Relaxed structures: GaAs0.75Sb0.25/GaAs on GaAs0.75Sb0.25(001)

Each layer is strained to the substrate's lattice, and an alloy is one quasirandom cell.

A superlattice of the two layers (As42Ga48Sb6), relaxed in r2SCAN:
96
Lattice="8.1544 0 0 0 8.1544 0 0 0 33.9288" pbc="T T T"
Ga 0.075 4.054 0.637
Ga 8.152 0.027 0.72
Ga 3.998 4.078 0.677
Ga 4.081 0.001 0.758
As 2.02 0.018 2.114
As 2.017 4.057 2.107
As 6.138 0.026 2.165
Sb 6.134 4.065 2.163
Ga 2.032 2.033 3.543
Ga 1.964 6.116 3.459
Ga 6.224 6.214 3.611
Ga 6.121 1.957 3.689
As 0.054 2.023 5.018
As 4.022 2.018 5.016
As 0.071 6.131 5.012
Sb 4.039 6.128 5.013
Ga 0.11 0.002 6.427
Ga 0.091 4.075 6.41
Ga 3.962 0.087 6.506
Ga 3.979 3.982 6.482
As 2.018 0.016 7.948
Sb 6.129 0.015 7.946
As 2.02 4.063 7.942
Sb 6.127 4.06 7.948
Ga 2.036 6.131 9.34
Ga 2.021 2.026 9.356
Ga 6.129 2.037 9.549
Ga 6.111 6.115 9.524
As 0.055 2.024 10.828
As 4.021 2.025 10.831
As 0.05 6.13 10.829
As 4.02 6.131 10.831
Ga 0.028 0.017 12.246
Ga 0.107 4.063 12.173
Ga 3.961 4.079 12.196
Ga 4.045 0.001 12.267
As 6.131 0.025 13.635
Sb 6.127 4.067 13.641
As 2.02 0.015 13.683
As 2.018 4.059 13.683
Ga 1.95 6.118 15.033
Ga 2.034 2.031 15.119
Ga 6.22 6.218 15.085
Ga 6.115 1.954 15.168
As 0.008 2.02 16.54
As 4.065 2.016 16.548
As 0.018 6.135 16.543
Sb 4.071 6.132 16.532
Ga 8.151 4.07 17.929
Ga 0.019 0.008 17.961
Ga 4.058 0.083 18.039
Ga 4.082 3.99 18.001
As 2.02 0.018 19.401
As 6.134 0.018 19.366
As 2.022 4.057 19.358
As 6.133 4.056 19.361
Ga 2.037 6.107 20.748
Ga 6.119 6.114 20.737
Ga 2.019 2.046 20.783
Ga 6.139 2.038 20.775
As 4.081 2.041 22.141
As 4.08 6.112 22.132
As 8.153 6.112 22.14
As -0.001 2.041 22.181
Ga 4.08 4.078 23.533
Ga 8.153 4.084 23.546
Ga 0 8.146 23.542
Ga 4.079 8.151 23.528
As 2.042 4.08 24.924
As 6.114 4.08 24.925
As 2.043 8.151 24.923
As 6.114 8.151 24.924
Ga 2.04 2.039 26.311
Ga 6.116 2.04 26.308
Ga 2.041 6.115 26.314
Ga 6.115 6.113 26.312
As 4.08 2.041 27.697
As 8.153 2.041 27.697
As 4.08 6.112 27.696
As 8.153 6.113 27.697
Ga 0.002 4.078 29.092
Ga 4.077 4.079 29.088
Ga 4.084 8.151 29.074
Ga 8.149 8.154 29.079
As 2.043 8.151 30.438
As 2.043 4.081 30.481
As 6.113 4.08 30.479
As 6.113 8.151 30.474
Ga 2.051 2.015 31.834
Ga 6.108 2.037 31.858
Ga 2.04 6.14 31.851
Ga 6.115 6.117 31.872
As 0.014 2.02 33.203
As 0.012 6.136 33.249
As 4.067 2.021 33.251
As 4.066 6.135 33.256
